Relaxed structures from a DFT study of these cases:
- (benzene)(1,3-cyclohexadiene)ruthenium adsorbed on Cu2O(100) with 5.6 bridging OH per nm² (a model of copper's native oxide)
- the reaction O-H* + Ru(C6H6)(chd) → O-Ru(C6H6)(chd·H)* (Ru(C6H6)(chd) = (benzene)(1,3-cyclohexadiene)ruthenium) on Cu2O(100) with 5.6 bridging OH per nm² (a model of copper's native oxide)
- the reaction Ru(C6H6)(chd) → C12H13Ru* + H* (by C-H scission, and then H2O leaves to the gas, taking the surface's OH with it; Ru(C6H6)(chd) = (benzene)(1,3-cyclohexadiene)ruthenium) on Cu2O(100) with 5.6 bridging OH per nm² (a model of copper's native oxide)
- the reaction O-H* + Ru(C6H6)(chd) → O-Ru(chd)(C6H6·H)* (Ru(C6H6)(chd) = (benzene)(1,3-cyclohexadiene)ruthenium) on Cu2O(100) with 5.6 bridging OH per nm² (a model of copper's native oxide)
- the reaction Ru(C6H6)(chd) → Ru(C6H6)* + chd (Ru(C6H6)(chd) = (benzene)(1,3-cyclohexadiene)ruthenium) on Cu2O(100) with 5.6 bridging OH per nm² (a model of copper's native oxide)

They can include metastable forms and reference structures, such as a clean host or a free molecule. Learned potentials proposed many of the starting structures, and made any amorphous part.

A slab (Cu64H16O40), relaxed in r2SCAN+rVV10 with the first 56 atoms held:
120
Lattice="11.9648 0 0 0 11.9648 0 0 0 30" pbc="T T F"
H 2.984 0.804 6.008
H 8.967 0.816 6.012
H 5.975 3.802 6.002
H 11.955 3.81 6.005
H 2.991 6.791 6.003
H 8.97 6.787 6
H -0.001 9.783 6.015
H 5.982 9.79 6.003
O 5.976 2.989 6.521
O 11.957 2.994 6.521
O 2.989 5.976 6.522
O 8.971 5.975 6.521
O 5.98 8.975 6.521
O 11.962 8.967 6.53
O 2.984 11.954 6.526
O 8.966 11.963 6.525
Cu 1.565 0.014 7.71
Cu 4.402 0.014 7.711
Cu 7.549 0.019 7.712
Cu 10.384 0.017 7.71
Cu 1.411 3.013 7.706
Cu 4.558 3.011 7.706
Cu 7.394 3.013 7.707
Cu 10.54 3.014 7.707
Cu 1.57 6.001 7.706
Cu 4.406 5.999 7.708
Cu 7.552 5.999 7.706
Cu 10.388 6.001 7.708
Cu 1.416 8.988 7.714
Cu 4.563 8.997 7.706
Cu 7.397 8.995 7.708
Cu 10.542 8.988 7.713
O 5.975 0.001 8.656
O 2.984 2.988 8.651
O 8.967 2.99 8.653
O 5.98 5.982 8.652
O 11.962 5.983 8.652
O 2.992 8.972 8.655
O 8.968 8.971 8.656
O 11.957 11.963 8.655
Cu 2.983 1.487 9.714
Cu 5.978 1.505 9.71
Cu 8.969 1.488 9.714
Cu 11.958 1.503 9.708
Cu 2.985 4.491 9.708
Cu 5.98 4.481 9.716
Cu 8.97 4.493 9.71
Cu 11.96 4.482 9.714
Cu 2.989 7.469 9.715
Cu 5.978 7.486 9.708
Cu 8.969 7.469 9.718
Cu 11.961 7.485 9.71
Cu 2.986 10.476 9.71
Cu 5.977 10.464 9.718
Cu 8.969 10.476 9.71
Cu 11.958 10.46 9.715
O 5.976 2.99 10.791
O 11.961 2.99 10.789
O 2.993 5.977 10.79
O 8.967 5.978 10.794
O 5.98 8.97 10.79
O 11.956 8.97 10.793
O 2.988 11.962 10.79
O 8.976 11.962 10.789
Cu 1.492 2.98 11.857
Cu 4.488 2.985 11.869
Cu 7.47 2.989 11.864
Cu 10.474 2.989 11.869
Cu 1.498 5.978 11.861
Cu 4.481 5.977 11.869
Cu 7.476 5.976 11.87
Cu 10.459 5.975 11.869
Cu 1.49 8.973 11.858
Cu 4.492 8.969 11.868
Cu 7.47 8.964 11.867
Cu 10.47 8.965 11.873
Cu 1.501 11.959 11.868
Cu 4.484 11.957 11.86
Cu 7.488 11.96 11.865
Cu 10.467 11.96 11.863
O 2.987 2.975 12.928
O 8.972 2.988 12.926
O 5.977 5.976 12.934
O 11.963 5.977 12.929
O 2.988 8.978 12.923
O 8.969 8.966 12.934
O 0.001 11.961 12.928
O 5.986 11.954 12.921
Cu 3.015 1.405 13.879
Cu 8.992 1.415 13.873
Cu 0.013 1.573 13.868
Cu 5.996 1.558 13.872
Cu 0.033 4.406 13.881
Cu 5.982 4.402 13.878
Cu 2.989 4.55 13.871
Cu 8.993 4.558 13.875
Cu 2.996 7.404 13.868
Cu 8.992 7.393 13.879
Cu 0.024 7.548 13.881
Cu 5.983 7.548 13.88
Cu 0.01 10.383 13.866
Cu 5.994 10.388 13.875
Cu 3.015 10.546 13.878
Cu 8.993 10.541 13.875
O 3.05 5.978 15.04
O 0.013 2.985 15.065
O 5.944 2.976 15.051
O 8.978 5.974 15.063
O 0.005 8.97 15.063
O 5.945 8.972 15.056
O 2.985 11.958 15.072
O 8.971 11.961 15.057
H 0.839 2.955 15.564
H 6.734 2.985 15.604
H 2.268 5.981 15.605
H 9.793 5.974 15.581
H 0.83 8.998 15.564
H 6.739 8.966 15.605
H 3.797 11.958 15.594
H 9.783 11.962 15.58

A slab (C12Cu64H30O40Ru), relaxed in r2SCAN+rVV10 with the first 56 atoms held:
147
Lattice="11.9648 0 0 0 11.9648 0 0 0 30" pbc="T T F"
H 2.984 0.804 6.008
H 8.967 0.816 6.012
H 5.975 3.802 6.002
H 11.955 3.81 6.005
H 2.991 6.791 6.003
H 8.97 6.787 6
H -0.001 9.783 6.015
H 5.982 9.79 6.003
O 5.976 2.989 6.521
O 11.957 2.994 6.521
O 2.989 5.976 6.522
O 8.971 5.975 6.521
O 5.98 8.975 6.521
O 11.962 8.967 6.53
O 2.984 11.954 6.526
O 8.966 11.963 6.525
Cu 1.565 0.014 7.71
Cu 4.402 0.014 7.711
Cu 7.549 0.019 7.712
Cu 10.384 0.017 7.71
Cu 1.411 3.013 7.706
Cu 4.558 3.011 7.706
Cu 7.394 3.013 7.707
Cu 10.54 3.014 7.707
Cu 1.57 6.001 7.706
Cu 4.406 5.999 7.708
Cu 7.552 5.999 7.706
Cu 10.388 6.001 7.708
Cu 1.416 8.988 7.714
Cu 4.563 8.997 7.706
Cu 7.397 8.995 7.708
Cu 10.542 8.988 7.713
O 5.975 0.001 8.656
O 2.984 2.988 8.651
O 8.967 2.99 8.653
O 5.98 5.982 8.652
O 11.962 5.983 8.652
O 2.992 8.972 8.655
O 8.968 8.971 8.656
O 11.957 11.963 8.655
Cu 2.983 1.487 9.714
Cu 5.978 1.505 9.71
Cu 8.969 1.488 9.714
Cu 11.958 1.503 9.708
Cu 2.985 4.491 9.708
Cu 5.98 4.481 9.716
Cu 8.97 4.493 9.71
Cu 11.96 4.482 9.714
Cu 2.989 7.469 9.715
Cu 5.978 7.486 9.708
Cu 8.969 7.469 9.718
Cu 11.961 7.485 9.71
Cu 2.986 10.476 9.71
Cu 5.977 10.464 9.718
Cu 8.969 10.476 9.71
Cu 11.958 10.46 9.715
O 8.976 0.001 10.796
O 0.03 2.991 10.771
O 5.98 2.99 10.781
O 2.912 5.973 10.792
O 9.111 5.979 10.796
O 6 8.971 10.785
O 11.945 8.97 10.802
O 2.865 11.96 10.795
Cu 7.418 0.001 11.79
Cu 1.505 2.92 11.842
Cu 4.482 2.905 11.838
Cu 7.506 3.044 11.804
Cu 10.519 3.038 11.835
Cu 4.487 5.957 11.752
Cu 7.575 5.989 11.805
Cu 4.485 8.986 11.825
Cu 4.373 11.939 11.849
Cu 1.473 8.969 11.873
Cu 7.496 8.958 11.857
Cu 10.465 8.978 11.888
Cu 1.393 11.859 11.919
Cu 10.422 11.866 11.94
Cu 1.477 6.082 11.955
Cu 10.545 6.098 11.967
O 6.02 5.965 12.785
O 2.986 2.817 12.905
O 9.017 3.112 12.857
O 2.995 8.966 12.898
O 5.908 11.958 12.856
O 8.976 8.976 12.957
O 0.038 6.214 13.109
O 11.89 11.763 13.051
Cu 8.777 1.531 13.735
Cu 3.197 7.314 13.693
Cu 11.953 1.466 13.829
Cu 5.957 1.572 13.803
Cu 3.171 4.415 13.762
Cu 6.035 4.401 13.757
Cu 5.99 7.531 13.76
Cu 5.91 10.383 13.812
Cu 8.713 10.602 13.773
Cu 2.873 1.291 13.914
Cu 0.038 4.537 13.859
Cu 8.958 4.634 13.871
Cu 8.903 7.4 13.899
Cu 2.897 10.542 13.853
Cu 0.062 10.311 14.21
Cu 0.066 7.655 14.281
O 8.417 0.121 14.852
O 0.037 2.993 14.885
O 3.401 5.87 14.856
O 5.965 3.009 14.977
O 5.855 8.932 14.971
O 8.835 5.993 15.111
O 2.81 11.884 15.149
H 4.306 5.859 15.198
H 0.866 2.977 15.38
H 6.782 2.986 15.49
H 6.629 8.941 15.547
O 11.954 9.014 15.486
H 1.915 11.82 15.514
H 9.06 0.124 15.57
H 9.646 6.022 15.636
H 3.119 8.704 15.623
H 10.654 10.94 15.989
H 9.971 8.265 16.123
H 8.383 10.105 16.299
H 2.162 6.55 16.391
C 2.795 8.609 16.656
C 10.247 10.946 17.013
C 2.228 7.374 17.086
C 9.593 8.51 17.124
C 9.091 9.949 17.12
H 3.27 10.661 17.11
H 9.891 0 17.223
H 8.77 7.82 17.338
Ru 0.704 8.958 17.496
C 2.859 9.732 17.482
C 11.325 10.635 18.02
H 8.553 10.141 18.055
C 10.672 8.338 18.164
C 1.782 7.248 18.413
H 11.839 11.491 18.45
H 10.672 7.401 18.715
H 1.359 6.314 18.761
C 11.155 9.492 18.847
C 2.284 9.627 18.783
C 1.835 8.369 19.273
H 2.235 10.496 19.429
H 11.485 9.468 19.88
H 1.433 8.296 20.276

A slab (C12Cu64H30O40Ru), relaxed in r2SCAN+rVV10 with the first 56 atoms held:
147
Lattice="11.9648 0 0 0 11.9648 0 0 0 30" pbc="T T F"
H 2.984 0.804 6.008
H 8.967 0.816 6.012
H 5.975 3.802 6.002
H 11.955 3.81 6.005
H 2.991 6.791 6.003
H 8.97 6.787 6
H -0.001 9.783 6.015
H 5.982 9.79 6.003
O 5.976 2.989 6.521
O 11.957 2.994 6.521
O 2.989 5.976 6.522
O 8.971 5.975 6.521
O 5.98 8.975 6.521
O 11.962 8.967 6.53
O 2.984 11.954 6.526
O 8.966 11.963 6.525
Cu 1.565 0.014 7.71
Cu 4.402 0.014 7.711
Cu 7.549 0.019 7.712
Cu 10.384 0.017 7.71
Cu 1.411 3.013 7.706
Cu 4.558 3.011 7.706
Cu 7.394 3.013 7.707
Cu 10.54 3.014 7.707
Cu 1.57 6.001 7.706
Cu 4.406 5.999 7.708
Cu 7.552 5.999 7.706
Cu 10.388 6.001 7.708
Cu 1.416 8.988 7.714
Cu 4.563 8.997 7.706
Cu 7.397 8.995 7.708
Cu 10.542 8.988 7.713
O 5.975 0.001 8.656
O 2.984 2.988 8.651
O 8.967 2.99 8.653
O 5.98 5.982 8.652
O 11.962 5.983 8.652
O 2.992 8.972 8.655
O 8.968 8.971 8.656
O 11.957 11.963 8.655
Cu 2.983 1.487 9.714
Cu 5.978 1.505 9.71
Cu 8.969 1.488 9.714
Cu 11.958 1.503 9.708
Cu 2.985 4.491 9.708
Cu 5.98 4.481 9.716
Cu 8.97 4.493 9.71
Cu 11.96 4.482 9.714
Cu 2.989 7.469 9.715
Cu 5.978 7.486 9.708
Cu 8.969 7.469 9.718
Cu 11.961 7.485 9.71
Cu 2.986 10.476 9.71
Cu 5.977 10.464 9.718
Cu 8.969 10.476 9.71
Cu 11.958 10.46 9.715
O 9.021 -0.001 10.795
O 0.017 2.99 10.778
O 5.982 2.99 10.79
O 2.977 5.974 10.79
O 9.059 5.976 10.793
O 5.908 8.971 10.781
O 11.944 8.972 10.796
O 2.921 11.963 10.794
Cu 7.5 3.004 11.828
Cu 4.503 5.968 11.824
Cu 7.55 5.976 11.845
Cu 7.416 8.961 11.819
Cu 4.44 11.957 11.833
Cu 7.485 11.957 11.814
Cu 1.498 2.98 11.852
Cu 4.485 2.976 11.854
Cu 10.508 2.995 11.86
Cu 10.541 6.032 11.899
Cu 1.529 6.052 11.924
Cu 1.461 8.965 11.879
Cu 4.422 8.968 11.861
Cu 10.436 8.971 11.856
Cu 1.47 11.899 11.933
Cu 10.48 11.924 11.928
O 2.986 2.962 12.919
O 9.002 3.012 12.894
O 6.023 5.967 12.87
O 8.903 8.953 12.877
O 5.966 11.961 12.865
O 0.052 6.115 13.014
O 2.944 8.953 12.955
O 11.959 11.878 13.034
Cu 8.857 1.438 13.817
Cu 6.001 1.574 13.816
Cu 6.031 4.393 13.818
Cu 3.209 7.326 13.793
Cu 8.965 7.356 13.809
Cu 6.006 7.544 13.824
Cu 5.973 10.383 13.824
Cu 3.119 10.558 13.839
Cu 8.854 10.554 13.799
Cu 3.071 1.395 13.868
Cu 0.046 1.537 13.881
Cu 0.073 4.492 13.868
Cu 3.134 4.527 13.858
Cu 9.011 4.568 13.86
Cu 11.651 7.626 14.023
Cu 11.621 10.39 14.074
O 8.662 0.024 14.986
O 0.09 3.02 14.987
O 6.027 2.984 15.025
O 3.282 5.938 15.036
O 5.948 8.964 15.023
O 8.999 5.966 15.065
O 11.255 8.988 15.143
O 3.161 11.954 15.064
H 7.743 0.027 15.29
H 4.158 5.911 15.444
H 1.91 8.699 15.353
H 4.025 0.005 15.496
H 0.923 3.01 15.474
H 6.874 2.994 15.491
H 9.879 6.005 15.468
H 6.752 8.959 15.558
H 8.979 8.461 15.956
H 1.102 6.581 16.278
C 2.05 8.594 16.435
H 3.13 8.427 16.589
H 1.713 10.793 16.63
H 9.485 10.883 16.589
C 1.197 7.455 16.913
C 9.236 8.723 16.979
C 1.541 9.833 17.105
Ru 11.358 8.921 17.296
C 9.569 10.079 17.309
H 9.486 6.702 17.583
C 9.557 7.732 17.918
C 0.741 7.381 18.22
C 1.086 9.8 18.413
H 0.296 6.468 18.598
C 10.142 10.209 18.594
H 10.577 11.175 18.836
C 0.669 8.563 19.012
H 0.914 10.72 18.956
C 9.383 7.954 19.401
H 8.384 7.61 19.696
C 9.582 9.43 19.765
H 10.087 7.321 19.949
H 0.316 8.53 20.033
H 8.63 9.888 20.06
H 10.241 9.531 20.631

A slab (C6Cu64H22O40Ru), relaxed in r2SCAN+rVV10 with the first 56 atoms held:
133
Lattice="11.9648 0 0 0 11.9648 0 0 0 30" pbc="T T F"
H 2.984 0.804 6.008
H 8.967 0.816 6.012
H 5.975 3.802 6.002
H 11.955 3.81 6.005
H 2.991 6.791 6.003
H 8.97 6.787 6
H 5.982 9.79 6.003
H 11.963 9.783 6.015
O 5.976 2.989 6.521
O 11.957 2.994 6.521
O 2.989 5.976 6.522
O 8.971 5.975 6.521
O 5.98 8.975 6.521
O 11.962 8.967 6.53
O 2.984 11.954 6.526
O 8.966 11.963 6.525
Cu 1.565 0.014 7.71
Cu 4.402 0.014 7.711
Cu 7.549 0.019 7.712
Cu 10.384 0.017 7.71
Cu 1.411 3.013 7.706
Cu 4.558 3.011 7.706
Cu 7.394 3.013 7.707
Cu 10.54 3.014 7.707
Cu 1.57 6.001 7.707
Cu 4.406 5.999 7.709
Cu 7.552 5.999 7.706
Cu 10.388 6.001 7.708
Cu 1.416 8.988 7.714
Cu 4.563 8.997 7.707
Cu 7.397 8.995 7.708
Cu 10.542 8.988 7.713
O 5.975 0.001 8.656
O 2.984 2.989 8.651
O 8.967 2.991 8.653
O 5.98 5.982 8.652
O 11.962 5.983 8.652
O 2.992 8.972 8.655
O 8.968 8.971 8.656
O 11.957 11.963 8.655
Cu 2.983 1.487 9.713
Cu 5.978 1.505 9.71
Cu 8.969 1.488 9.714
Cu 11.959 1.503 9.708
Cu 2.985 4.491 9.708
Cu 5.98 4.481 9.716
Cu 8.97 4.493 9.71
Cu 11.96 4.482 9.714
Cu 2.989 7.469 9.715
Cu 5.978 7.486 9.708
Cu 8.969 7.469 9.718
Cu 11.961 7.485 9.71
Cu 2.986 10.476 9.71
Cu 5.977 10.463 9.717
Cu 8.969 10.476 9.71
Cu 11.958 10.46 9.715
O 0.016 2.992 10.795
O 5.95 2.992 10.785
O 2.996 5.975 10.792
O 8.983 5.98 10.788
O 6 8.971 10.791
O 11.947 8.969 10.792
O 2.994 11.961 10.791
O 8.97 11.961 10.792
Cu 7.457 2.99 11.83
Cu 10.462 2.996 11.831
Cu 1.491 5.961 11.836
Cu 4.532 5.994 11.793
Cu 1.498 9.024 11.821
Cu 1.508 0.022 11.876
Cu 7.479 -0.001 11.871
Cu 1.511 2.92 11.873
Cu 4.49 2.966 11.9
Cu 7.495 5.98 11.864
Cu 10.462 6.001 11.879
Cu 4.502 9.018 11.856
Cu 7.492 8.972 11.868
Cu 10.469 8.978 11.878
Cu 4.484 11.958 11.871
Cu 10.465 11.957 11.866
O 0.004 0.022 12.932
O 5.98 0.002 12.94
O 3.005 2.847 12.949
O 8.955 2.986 12.885
O 0.008 5.973 12.916
O 5.989 5.98 12.911
O 2.983 9.069 12.897
O 8.983 8.971 12.951
Cu 3.14 7.455 13.745
Cu 8.91 1.405 13.838
Cu 6.131 4.409 13.849
Cu 8.991 4.567 13.834
Cu 0.094 10.396 13.839
Cu 6.053 1.584 13.877
Cu 11.654 1.572 13.867
Cu 8.997 7.388 13.878
Cu 6.034 7.56 13.851
Cu 6.024 10.389 13.879
Cu 8.945 10.548 13.889
Cu 3.051 10.581 13.934
Cu 3.062 1.336 13.972
Cu 11.789 4.451 13.986
Cu 0.225 7.429 13.984
Cu 2.216 3.967 14.233
O 3.385 5.898 14.678
O 0.196 8.971 15.011
O 8.86 0.006 15.064
O 11.267 2.942 15.051
O 6.108 3.011 15.06
O 9.063 5.968 15.061
O 6.039 8.963 15.062
H 4.163 5.935 15.25
O 3.067 11.92 15.206
H 9.956 5.944 15.434
H 6.948 2.986 15.536
H 1.041 9.016 15.478
H 6.877 8.967 15.541
H 9.668 0.042 15.592
H 0.034 2.936 15.684
H 3.916 11.915 15.666
Ru 1.592 5.737 15.79
H 11.164 7.149 16.938
H 11.069 4.654 17.035
C 0.037 5.168 17.233
C 0.094 6.589 17.186
H 1.212 3.347 17.51
C 1.222 4.429 17.471
C 1.274 7.299 17.529
C 2.448 5.135 17.632
H 1.276 8.38 17.577
H 3.376 4.584 17.729
C 2.458 6.567 17.676
H 3.404 7.085 17.795

A slab (C6Cu64H22O40Ru), relaxed in r2SCAN+rVV10 with the first 56 atoms held:
133
Lattice="11.9648 0 0 0 11.9648 0 0 0 30" pbc="T T F"
H 2.984 0.804 6.008
H 8.967 0.816 6.012
H 5.975 3.802 6.002
H 11.955 3.81 6.005
H 2.991 6.791 6.003
H 8.97 6.787 6
H -0.001 9.783 6.015
H 5.982 9.79 6.003
O 5.976 2.989 6.521
O 11.957 2.994 6.521
O 2.989 5.976 6.522
O 8.971 5.975 6.521
O 5.98 8.975 6.521
O 11.962 8.967 6.53
O 2.984 11.954 6.526
O 8.966 11.963 6.525
Cu 1.565 0.014 7.71
Cu 4.402 0.014 7.711
Cu 7.549 0.019 7.712
Cu 10.384 0.017 7.71
Cu 1.411 3.013 7.706
Cu 4.558 3.011 7.706
Cu 7.394 3.013 7.707
Cu 10.54 3.014 7.707
Cu 1.57 6.001 7.706
Cu 4.406 5.999 7.708
Cu 7.552 5.999 7.706
Cu 10.388 6.001 7.708
Cu 1.416 8.988 7.714
Cu 4.563 8.997 7.706
Cu 7.397 8.995 7.708
Cu 10.542 8.988 7.713
O 5.975 0.001 8.656
O 2.984 2.988 8.651
O 8.967 2.99 8.653
O 5.98 5.982 8.652
O 11.962 5.983 8.652
O 2.992 8.972 8.655
O 8.968 8.971 8.656
O 11.957 11.963 8.655
Cu 2.983 1.487 9.714
Cu 5.978 1.505 9.71
Cu 8.969 1.488 9.714
Cu 11.958 1.503 9.708
Cu 2.985 4.491 9.708
Cu 5.98 4.481 9.716
Cu 8.97 4.493 9.71
Cu 11.96 4.482 9.714
Cu 2.989 7.469 9.715
Cu 5.978 7.486 9.708
Cu 8.969 7.469 9.718
Cu 11.961 7.485 9.71
Cu 2.986 10.476 9.71
Cu 5.977 10.464 9.717
Cu 8.969 10.476 9.71
Cu 11.958 10.46 9.715
O 8.964 -0.001 10.792
O 5.998 2.989 10.793
O 11.949 2.991 10.787
O 2.994 5.978 10.792
O 8.984 5.976 10.788
O 0.016 8.968 10.799
O 5.954 8.97 10.784
O 2.994 11.963 10.791
Cu 1.496 2.932 11.822
Cu 1.49 5.987 11.838
Cu 4.531 5.958 11.792
Cu 7.459 8.962 11.831
Cu 10.463 8.956 11.836
Cu 4.5 2.936 11.857
Cu 7.492 2.979 11.867
Cu 10.469 2.974 11.872
Cu 10.463 5.949 11.878
Cu 7.496 5.971 11.862
Cu 1.512 9.03 11.876
Cu 4.494 8.984 11.898
Cu 1.507 11.934 11.874
Cu 4.482 11.959 11.874
Cu 7.474 11.952 11.874
Cu 10.461 11.963 11.862
O 2.982 2.885 12.899
O 8.984 2.977 12.948
O 0.007 5.975 12.917
O 5.989 5.972 12.908
O 8.956 8.964 12.89
O 3.009 9.095 12.948
O 0.001 11.934 12.926
O 5.978 11.946 12.945
Cu 0.097 1.554 13.842
Cu 6.035 4.392 13.849
Cu 3.141 4.496 13.753
Cu 8.998 7.382 13.837
Cu 6.133 7.541 13.85
Cu 8.914 10.546 13.84
Cu 3.04 1.368 13.93
Cu 8.947 1.402 13.889
Cu 6.023 1.561 13.879
Cu 9.001 4.56 13.875
Cu 6.056 10.364 13.88
Cu 11.662 10.385 13.865
Cu 0.233 4.52 13.986
Cu 11.801 7.501 13.985
Cu 3.052 10.608 13.969
Cu 2.231 7.966 14.231
O 3.401 6.048 14.691
O 0.196 2.979 15.015
O 11.289 9.015 15.05
O 6.037 2.989 15.059
O 9.076 5.979 15.06
O 6.113 8.937 15.062
O 8.866 11.946 15.066
O 3.048 0.026 15.2
H 4.173 5.999 15.269
H 9.971 6 15.426
H 1.035 2.934 15.491
H 6.874 2.984 15.541
H 6.954 8.962 15.537
H 9.675 11.911 15.591
H 3.892 0.031 15.668
H 0.06 9.023 15.677
Ru 1.602 6.203 15.794
H 11.164 4.806 16.934
H 11.079 7.303 17.019
C 0.095 5.365 17.184
C 0.043 6.786 17.224
C 1.269 4.65 17.542
C 1.23 7.521 17.466
H 1.226 8.603 17.499
H 1.264 3.57 17.602
C 2.452 6.809 17.637
C 2.455 5.378 17.693
H 3.382 7.356 17.735
H 3.396 4.855 17.825

A slab (C12Cu64H30O40Ru), relaxed in r2SCAN+rVV10 with the first 56 atoms held:
147
Lattice="11.9648 0 0 0 11.9648 0 0 0 30" pbc="T T F"
H 2.984 0.804 6.008
H 8.967 0.816 6.012
H 5.975 3.802 6.002
H 11.955 3.81 6.005
H 2.991 6.791 6.003
H 8.97 6.787 6
H -0.001 9.783 6.015
H 5.982 9.79 6.003
O 5.976 2.989 6.521
O 11.957 2.994 6.521
O 2.989 5.976 6.522
O 8.971 5.975 6.521
O 5.98 8.975 6.521
O 11.962 8.967 6.53
O 2.984 11.954 6.526
O 8.966 11.963 6.525
Cu 1.565 0.014 7.71
Cu 4.402 0.014 7.711
Cu 7.549 0.019 7.712
Cu 10.384 0.017 7.71
Cu 1.411 3.013 7.706
Cu 4.558 3.011 7.706
Cu 7.394 3.013 7.707
Cu 10.54 3.014 7.707
Cu 1.57 6.001 7.706
Cu 4.406 5.999 7.708
Cu 7.552 5.999 7.706
Cu 10.388 6.001 7.708
Cu 1.416 8.988 7.714
Cu 4.563 8.997 7.706
Cu 7.397 8.995 7.708
Cu 10.542 8.988 7.713
O 5.975 0.001 8.656
O 2.984 2.988 8.651
O 8.967 2.99 8.653
O 5.98 5.982 8.652
O 11.962 5.983 8.652
O 2.992 8.972 8.655
O 8.968 8.971 8.656
O 11.957 11.963 8.655
Cu 2.983 1.487 9.714
Cu 5.978 1.505 9.71
Cu 8.969 1.488 9.714
Cu 11.958 1.503 9.708
Cu 2.985 4.491 9.708
Cu 5.98 4.481 9.716
Cu 8.97 4.493 9.71
Cu 11.96 4.482 9.714
Cu 2.989 7.469 9.715
Cu 5.978 7.486 9.708
Cu 8.969 7.469 9.718
Cu 11.961 7.485 9.71
Cu 2.986 10.476 9.71
Cu 5.977 10.464 9.717
Cu 8.969 10.476 9.71
Cu 11.958 10.46 9.715
O 0.002 2.989 10.782
O 6.033 2.991 10.791
O 2.969 5.977 10.792
O 8.988 5.972 10.795
O 5.917 8.97 10.78
O 11.959 8.976 10.794
O 2.942 11.963 10.793
O 9.022 11.962 10.792
Cu 4.473 0.008 11.816
Cu 1.525 3.006 11.811
Cu 4.528 3.013 11.844
Cu 10.501 6.05 11.848
Cu 7.418 8.906 11.828
Cu 10.437 8.957 11.839
Cu 7.502 11.947 11.823
Cu 7.524 2.966 11.875
Cu 10.502 2.952 11.891
Cu 4.452 5.962 11.882
Cu 7.493 5.952 11.87
Cu 1.481 6.079 11.873
Cu 1.477 9 11.89
Cu 4.442 8.954 11.873
Cu 1.479 11.898 11.916
Cu 10.49 11.906 11.908
O 3.016 3.047 12.882
O 5.976 5.946 12.915
O 8.915 8.847 12.877
O 5.989 11.956 12.863
O 9.01 2.902 12.966
O 0 6.222 12.954
O 2.969 8.968 12.97
O 11.962 11.837 13.012
Cu 0.092 4.534 13.703
Cu 0.18 1.525 13.786
Cu 3.138 1.47 13.82
Cu 6.036 1.565 13.822
Cu 9.086 7.277 13.835
Cu 11.892 7.896 13.833
Cu 5.982 10.367 13.802
Cu 8.812 10.449 13.775
Cu 3.186 10.57 13.843
Cu 8.903 1.315 13.888
Cu 6.03 4.385 13.872
Cu 9.176 4.476 13.896
Cu 2.863 4.604 13.856
Cu 2.889 7.382 13.898
Cu 5.962 7.511 13.865
Cu 11.802 10.279 14.036
O 0.428 3.06 14.774
O 3.298 0.046 14.993
O 6.042 2.96 15.044
O 5.924 8.956 15.014
O 8.719 11.822 15.012
O 9.305 5.902 15.053
O 2.68 5.982 15.11
H 4.171 0.073 15.405
H 10.211 5.907 15.416
H 6.875 2.956 15.532
H 6.726 8.967 15.55
C 11.798 8.999 15.477
H 11.911 3.109 15.608
H 9.48 11.686 15.598
H 3.423 5.958 15.724
H 9.624 8.867 15.703
H 1.972 9.3 15.778
H 10.968 1.012 15.863
H 0.933 5.817 15.918
C 10.576 8.855 16.231
H 1.439 0.516 16.255
O 0.035 5.74 16.297
C 1.03 9.071 16.27
C 11.336 0.653 16.825
H 11.929 6.497 16.891
C 0.756 0.425 17.095
Ru 11.62 10.529 17.261
C 10.57 8.595 17.623
C 1.047 8.857 17.674
H 9.373 0.292 17.76
C 10.452 0.252 17.866
H 9.634 8.452 18.147
H 1.977 8.908 18.225
C 11.79 8.612 18.345
C 1.34 0.814 18.437
H 1.539 1.894 18.452
H 2.31 0.324 18.552
C 11.133 11.676 19.005
H 11.78 8.487 19.421
C 0.388 0.411 19.57
H 10.506 11.179 19.743
H 0.073 1.286 20.153
H 0.888 11.705 20.274
